Relaxed structures from a DFT study of NH3 adsorbed on amorphous Ta2O5 with 4.7 OH per nm²

They can include metastable forms and reference structures, such as a clean host or a free molecule. Learned potentials proposed many of the starting structures, and made any amorphous part.

A slab (H15NO66Ta24), relaxed in r2SCAN+rVV10 with the first 49 atoms held:
106
Lattice="11.1278 0 0 -0.443 11.4116 0 0 0 29" pbc="T T F"
H 3.724 9.519 5
H 2.882 7.387 5.176
O 2.842 9.295 5.318
O 2.924 6.495 5.567
H 0.595 9.244 5.573
H 1.855 0.684 6.546
O 0.745 9.534 6.479
H 6.773 5.905 6.679
O 9.882 7.999 6.74
O 7.698 6.181 6.752
O 4.599 10.291 6.785
O 2.536 0.328 7.125
O 4.84 5.154 7.054
Ta 2.679 9.712 7.248
Ta 3.183 6.081 7.387
O 7.596 0.341 7.471
O 9.711 10.951 7.577
H 5.228 4.593 7.747
O 1.61 5.16 7.701
O 10.525 2.332 7.774
O 10.202 5.142 7.752
Ta 9.133 6.652 7.841
O 3.209 7.957 7.753
Ta 5.841 0.005 8.033
O 1.934 2.64 7.963
Ta 10.502 9.309 8.037
O 4.866 1.625 8.154
Ta 9.224 1.087 8.33
Ta 0.371 3.85 8.551
O 7.918 2.576 8.663
O 1.227 9.525 8.707
Ta 3.028 1.444 8.814
O 8.508 8.423 8.819
O 3.427 10.754 8.916
O -0.254 7.551 9.128
O 3.652 5.793 9.381
O 8.093 5.995 9.474
O 5.946 4.169 9.618
O 5.814 10.594 9.649
Ta 7.89 4.029 9.814
O 9.86 3.814 9.904
O 9.649 0.663 10.041
O 5.704 8.032 9.97
O 10.435 9.963 10.014
O 1.763 1.004 10.234
O 3.557 2.826 10.165
O 1.224 3.877 10.188
Ta 7.494 7.897 10.373
O 2.809 8.551 10.393
Ta 4.33 4.613 10.55
Ta 0.815 8.434 10.547
Ta 4.358 9.549 10.643
Ta -0.202 11.409 11.205
O 1.227 6.773 11.436
O -0.055 2.036 11.53
O 7.722 9.408 11.467
O 8.011 3.525 11.592
O 3.71 11.148 11.61
Ta 1.952 2.7 11.706
O 10.208 8.108 11.728
O 0.988 9.976 11.726
O 5.381 5.498 11.893
Ta 10.049 3.593 11.967
O 2.934 4.585 11.964
O 9.976 5.434 11.984
O 7.705 6.819 12.005
O 4.855 8.961 12.346
O 1.591 0.871 12.706
O 3.549 2.276 12.721
O 9.743 11.105 12.711
O 0.796 3.909 12.831
Ta 1.771 5.831 13.016
Ta 9.671 7.01 13.085
Ta 3.42 0.391 13.209
O 3.133 7.097 13.226
Ta 8.249 10.13 13.153
Ta 6.513 5.923 13.32
O 6.797 11.317 13.254
O 9.426 3.14 13.748
O 0.164 6.655 13.924
O 8.674 8.464 13.99
O 2.953 10.019 14.048
Ta 4.056 8.496 14.14
O 8.361 5.655 14.158
O 6.318 4.25 14.262
O 5.715 7.207 14.294
O 4.95 0.774 14.433
Ta 8.058 3.763 14.868
O 2.238 5.269 14.873
Ta 6.616 0.322 15.072
O 5.503 9.657 15.109
H 1.407 0.909 15.22
N 2.412 1.042 15.239
O 8.083 10.723 15.188
O 7.431 2.022 15.306
H 2.599 2.034 15.358
H 1.509 4.995 15.436
H 6.183 9.044 15.415
H 3.025 6.856 15.758
O 3.39 7.761 15.773
H 8.423 10.183 15.905
H 2.801 0.55 16.035
O 8.611 4.239 16.619
O 6.386 0.097 16.978
H 8.476 3.686 17.392
H 5.578 10.724 17.39

A slab (H15NO66Ta24), relaxed in r2SCAN+rVV10 with the first 49 atoms held:
106
Lattice="11.1278 0 0 -0.443 11.4116 0 0 0 29" pbc="T T F"
H 3.724 9.519 5
H 2.882 7.387 5.176
O 2.842 9.295 5.318
O 2.924 6.495 5.567
H 0.595 9.244 5.573
H 1.855 0.684 6.546
O 0.745 9.534 6.479
H 6.773 5.905 6.679
O 9.882 7.999 6.74
O 7.698 6.181 6.752
O 4.599 10.291 6.785
O 2.536 0.328 7.125
O 4.84 5.154 7.054
Ta 2.679 9.712 7.248
Ta 3.183 6.081 7.387
O 7.596 0.341 7.471
O 9.711 10.951 7.577
H 5.228 4.593 7.747
O 1.61 5.16 7.701
O 10.525 2.332 7.774
O 10.202 5.142 7.752
Ta 9.133 6.652 7.841
O 3.209 7.957 7.753
Ta 5.841 0.005 8.033
O 1.934 2.64 7.963
Ta 10.502 9.309 8.037
O 4.866 1.625 8.154
Ta 9.224 1.087 8.33
Ta 0.371 3.85 8.551
O 7.918 2.576 8.663
O 1.227 9.525 8.707
Ta 3.028 1.444 8.814
O 8.508 8.423 8.819
O 3.427 10.754 8.916
O -0.254 7.551 9.128
O 3.652 5.793 9.381
O 8.093 5.995 9.474
O 5.946 4.169 9.618
O 5.814 10.594 9.649
Ta 7.89 4.029 9.814
O 9.86 3.814 9.904
O 9.649 0.663 10.041
O 5.704 8.032 9.97
O 10.435 9.963 10.014
O 1.763 1.004 10.234
O 3.557 2.826 10.165
O 1.224 3.877 10.188
Ta 7.494 7.897 10.373
O 2.809 8.551 10.393
Ta 0.812 8.454 10.53
Ta 4.336 4.612 10.556
Ta 4.379 9.514 10.608
Ta 0.222 0.003 11.223
O 1.226 6.753 11.386
O -0.05 2.029 11.547
O 7.708 9.412 11.465
O 3.766 11.204 11.512
O 8.001 3.522 11.59
Ta 1.944 2.707 11.71
O 10.229 8.097 11.706
O 0.995 9.992 11.717
O 5.394 5.459 11.918
Ta 10.029 3.583 11.993
O 2.927 4.595 11.973
O 9.999 5.431 11.975
O 7.702 6.83 11.992
O 4.804 8.992 12.34
O 3.548 2.277 12.695
O 9.686 11.113 12.693
O 1.606 0.867 12.763
O 0.795 3.914 12.822
Ta 1.712 5.838 12.959
Ta 3.457 0.355 13.081
Ta 9.639 7.01 13.054
O 3.06 7.119 13.219
Ta 8.181 10.156 13.164
O 6.671 11.273 13.246
Ta 6.485 5.947 13.375
O 9.437 3.152 13.746
O 0.148 6.652 13.941
O 8.671 8.485 13.958
O 2.866 10.041 13.993
O 8.361 5.686 14.102
Ta 3.984 8.519 14.135
O 5.667 7.293 14.262
O 4.778 0.774 14.468
O 6.262 4.436 14.479
Ta 8.082 3.786 14.93
H 2.913 4.526 14.911
O 2.21 5.186 14.87
Ta 6.503 0.366 15.068
O 7.311 2.035 15.213
O 5.361 9.689 15.151
O 7.962 10.743 15.177
H 6.05 9.097 15.477
H 2.975 6.843 15.705
O 3.297 7.761 15.757
H 0.875 5.055 15.912
H 8.371 10.338 15.944
H -0.12 6.329 16.093
O 8.837 4.188 16.475
H 10.312 4.838 16.488
N 0.082 5.418 16.505
O 6.32 0.152 16.969
H 5.44 10.808 17.367
H 0.394 5.536 17.463

A slab (H15NO66Ta24), relaxed in r2SCAN+rVV10 with the first 49 atoms held:
106
Lattice="11.1278 0 0 -0.443 11.4116 0 0 0 29" pbc="T T F"
H 3.724 9.519 5
H 2.882 7.387 5.176
O 2.842 9.295 5.318
O 2.924 6.495 5.567
H 0.595 9.244 5.573
H 1.855 0.684 6.546
O 0.745 9.534 6.479
H 6.773 5.905 6.679
O 9.882 7.999 6.74
O 7.698 6.181 6.752
O 4.599 10.291 6.785
O 2.536 0.328 7.125
O 4.84 5.154 7.054
Ta 2.679 9.712 7.248
Ta 3.183 6.081 7.387
O 7.596 0.341 7.471
O 9.711 10.951 7.577
H 5.228 4.593 7.747
O 1.61 5.16 7.701
O 10.525 2.332 7.774
O 10.202 5.142 7.752
Ta 9.133 6.652 7.841
O 3.209 7.957 7.753
Ta 5.841 0.005 8.033
O 1.934 2.64 7.963
Ta 10.502 9.309 8.037
O 4.866 1.625 8.154
Ta 9.224 1.087 8.33
Ta 0.371 3.85 8.551
O 7.918 2.576 8.663
O 1.227 9.525 8.707
Ta 3.028 1.444 8.814
O 8.508 8.423 8.819
O 3.427 10.754 8.916
O -0.254 7.551 9.128
O 3.652 5.793 9.381
O 8.093 5.995 9.474
O 5.946 4.169 9.618
O 5.814 10.594 9.649
Ta 7.89 4.029 9.814
O 9.86 3.814 9.904
O 9.649 0.663 10.041
O 5.704 8.032 9.97
O 10.435 9.963 10.014
O 1.763 1.004 10.234
O 3.557 2.826 10.165
O 1.224 3.877 10.188
Ta 7.494 7.897 10.373
O 2.809 8.551 10.393
Ta 4.33 4.605 10.549
Ta 0.817 8.431 10.54
Ta 4.376 9.522 10.607
Ta -0.201 11.406 11.212
O 1.214 6.743 11.388
O 7.72 9.408 11.459
O 3.773 11.228 11.503
O -0.054 2.025 11.564
O 7.977 3.495 11.572
Ta 1.924 2.729 11.718
O 10.232 8.098 11.736
O 1.002 9.984 11.715
O 5.386 5.463 11.916
Ta 9.992 3.561 12.011
O 2.913 4.618 11.96
O 9.917 5.413 12.021
O 7.698 6.831 12.013
O 4.827 9.019 12.338
O 3.546 2.324 12.708
O 9.722 11.104 12.698
O 1.635 0.876 12.76
O 0.765 3.926 12.826
Ta 1.739 5.848 13.003
Ta 3.493 0.404 13.075
Ta 9.647 7.013 13.08
O 2.996 7.247 13.206
Ta 8.211 10.161 13.153
O 6.732 11.32 13.225
Ta 6.499 5.944 13.346
O 9.338 3.131 13.731
O 0.141 6.597 13.956
O 8.66 8.489 13.966
O 2.907 10.114 14.025
Ta 3.99 8.564 14.135
O 8.341 5.733 14.213
O 6.349 4.308 14.335
O 5.626 7.234 14.251
O 4.859 0.833 14.438
O 2.36 5.195 14.779
H 3.048 4.526 14.851
Ta 6.568 0.396 15.042
Ta 8.085 3.853 15.026
O 5.438 9.717 15.105
O 7.422 2.058 15.232
O 8.018 10.763 15.165
H 10.669 5.111 15.313
H 6.11 9.12 15.454
H 3 6.917 15.779
O 3.355 7.822 15.775
H 10.787 3.593 15.869
N 10.178 4.406 15.867
H 8.398 10.3 15.915
H 10.102 4.747 16.82
O 6.358 0.189 16.945
O 7.844 4.19 16.915
H 7.031 3.862 17.313
H 5.467 10.854 17.349

A slab (H15NO66Ta24), relaxed in r2SCAN+rVV10 with the first 49 atoms held:
106
Lattice="11.1278 0 0 -0.443 11.4116 0 0 0 29" pbc="T T F"
H 3.724 9.519 5
H 2.882 7.387 5.176
O 2.842 9.295 5.318
O 2.924 6.495 5.567
H 0.595 9.244 5.573
H 1.855 0.684 6.546
O 0.745 9.534 6.479
H 6.773 5.905 6.679
O 9.882 7.999 6.74
O 7.698 6.181 6.752
O 4.599 10.291 6.785
O 2.536 0.328 7.125
O 4.84 5.154 7.054
Ta 2.679 9.712 7.248
Ta 3.183 6.081 7.387
O 7.596 0.341 7.471
O 9.711 10.951 7.577
H 5.228 4.593 7.747
O 1.61 5.16 7.701
O 10.525 2.332 7.774
O 10.202 5.142 7.752
Ta 9.133 6.652 7.841
O 3.209 7.957 7.753
Ta 5.841 0.005 8.033
O 1.934 2.64 7.963
Ta 10.502 9.309 8.037
O 4.866 1.625 8.154
Ta 9.224 1.087 8.33
Ta 0.371 3.85 8.551
O 7.918 2.576 8.663
O 1.227 9.525 8.707
Ta 3.028 1.444 8.814
O 8.508 8.423 8.819
O 3.427 10.754 8.916
O -0.254 7.551 9.128
O 3.652 5.793 9.381
O 8.093 5.995 9.474
O 5.946 4.169 9.618
O 5.814 10.594 9.649
Ta 7.89 4.029 9.814
O 9.86 3.814 9.904
O 9.649 0.663 10.041
O 5.704 8.032 9.97
O 10.435 9.963 10.014
O 1.763 1.004 10.234
O 3.557 2.826 10.165
O 1.224 3.877 10.188
Ta 7.494 7.897 10.373
O 2.809 8.551 10.393
Ta 0.812 8.453 10.53
Ta 4.336 4.612 10.556
Ta 4.379 9.514 10.608
Ta 0.222 0.003 11.223
O 1.226 6.753 11.388
O -0.05 2.029 11.547
O 7.708 9.412 11.465
O 3.766 11.204 11.512
O 8.001 3.522 11.59
Ta 1.943 2.707 11.71
O 10.228 8.097 11.705
O 0.995 9.991 11.717
O 5.394 5.458 11.919
Ta 10.029 3.583 11.993
O 2.927 4.596 11.973
O 9.998 5.431 11.975
O 7.702 6.83 11.992
O 4.805 8.993 12.339
O 3.547 2.278 12.696
O 9.686 11.112 12.693
O 1.606 0.867 12.763
O 0.795 3.915 12.821
Ta 1.713 5.838 12.96
Ta 3.457 0.356 13.08
Ta 9.638 7.01 13.052
O 3.06 7.12 13.219
Ta 8.18 10.156 13.164
O 6.671 11.273 13.246
Ta 6.485 5.947 13.375
O 9.437 3.154 13.746
O 0.147 6.652 13.941
O 8.671 8.485 13.958
O 2.866 10.041 13.994
O 8.361 5.687 14.102
Ta 3.985 8.52 14.134
O 5.667 7.294 14.261
O 4.778 0.775 14.467
O 6.262 4.438 14.482
Ta 8.082 3.787 14.931
H 2.921 4.526 14.908
O 2.215 5.183 14.868
Ta 6.504 0.367 15.068
O 7.311 2.036 15.213
O 5.361 9.691 15.152
O 7.962 10.743 15.176
H 6.049 9.099 15.479
H 2.979 6.843 15.705
O 3.299 7.761 15.758
H 0.881 5.044 15.926
H 8.372 10.338 15.944
H -0.121 6.315 16.04
O 8.837 4.188 16.477
H 10.315 4.84 16.494
N 0.08 5.425 16.497
O 6.32 0.154 16.968
H 5.439 10.81 17.367
H 0.383 5.588 17.451

A slab (H15NO66Ta24), relaxed in r2SCAN+rVV10 with the first 49 atoms held:
106
Lattice="11.1278 0 0 -0.443 11.4116 0 0 0 29" pbc="T T F"
H 3.724 9.519 5
H 2.882 7.387 5.176
O 2.842 9.295 5.318
O 2.924 6.495 5.567
H 0.595 9.244 5.573
H 1.855 0.684 6.546
O 0.745 9.534 6.479
H 6.773 5.905 6.679
O 9.882 7.999 6.74
O 7.698 6.181 6.752
O 4.599 10.291 6.785
O 2.536 0.328 7.125
O 4.84 5.154 7.054
Ta 2.679 9.712 7.248
Ta 3.183 6.081 7.387
O 7.596 0.341 7.471
O 9.711 10.951 7.577
H 5.228 4.593 7.747
O 1.61 5.16 7.701
O 10.525 2.332 7.774
O 10.202 5.142 7.752
Ta 9.133 6.652 7.841
O 3.209 7.957 7.753
Ta 5.841 0.005 8.033
O 1.934 2.64 7.963
Ta 10.502 9.309 8.037
O 4.866 1.625 8.154
Ta 9.224 1.087 8.33
Ta 0.371 3.85 8.551
O 7.918 2.576 8.663
O 1.227 9.525 8.707
Ta 3.028 1.444 8.814
O 8.508 8.423 8.819
O 3.427 10.754 8.916
O -0.254 7.551 9.128
O 3.652 5.793 9.381
O 8.093 5.995 9.474
O 5.946 4.169 9.618
O 5.814 10.594 9.649
Ta 7.89 4.029 9.814
O 9.86 3.814 9.904
O 9.649 0.663 10.041
O 5.704 8.032 9.97
O 10.435 9.963 10.014
O 1.763 1.004 10.234
O 3.557 2.826 10.165
O 1.224 3.877 10.188
Ta 7.494 7.897 10.373
O 2.809 8.551 10.393
Ta 4.324 4.609 10.546
Ta 0.811 8.427 10.547
Ta 4.376 9.515 10.61
Ta -0.209 11.405 11.216
O 1.225 6.763 11.406
O 7.703 9.399 11.477
O 3.759 11.202 11.508
O -0.045 2.031 11.557
O 8.008 3.52 11.59
Ta 1.949 2.721 11.719
O 10.211 8.106 11.729
O 0.999 9.989 11.72
O 5.371 5.528 11.865
Ta 10.047 3.596 11.978
O 2.925 4.602 11.954
O 9.959 5.435 11.995
O 7.708 6.821 11.996
O 4.831 9.01 12.347
O 3.564 2.28 12.679
O 9.698 11.103 12.691
O 1.614 0.875 12.772
O 0.792 3.927 12.841
Ta 1.772 5.858 13.024
Ta 3.459 0.367 13.076
Ta 9.663 7.015 13.089
O 3.061 7.188 13.249
Ta 8.199 10.15 13.171
O 6.704 11.3 13.236
Ta 6.492 5.944 13.3
O 9.405 3.166 13.751
O 0.16 6.659 13.919
O 8.663 8.48 13.989
O 2.892 10.066 14.011
O 6.277 4.277 14.236
O 8.328 5.684 14.174
O 5.67 7.235 14.237
Ta 4.04 8.566 14.158
O 4.81 0.789 14.456
O 2.361 5.269 14.819
Ta 8.004 3.758 14.853
Ta 6.508 0.318 15.052
O 7.357 2.027 15.231
O 5.419 9.716 15.153
O 8.014 10.769 15.169
H 1.909 4.566 15.291
H 3.052 6.891 15.768
O 3.44 7.786 15.797
H 6.002 9.152 15.782
H 8.317 10.239 15.909
H 7.583 7.754 16.017
O 8.486 4.237 16.625
H 6.184 7.337 16.742
N 6.869 8.082 16.664
O 6.385 0.174 16.974
H 8.433 3.622 17.361
H 5.532 10.847 17.428
H 7.296 8.204 17.575
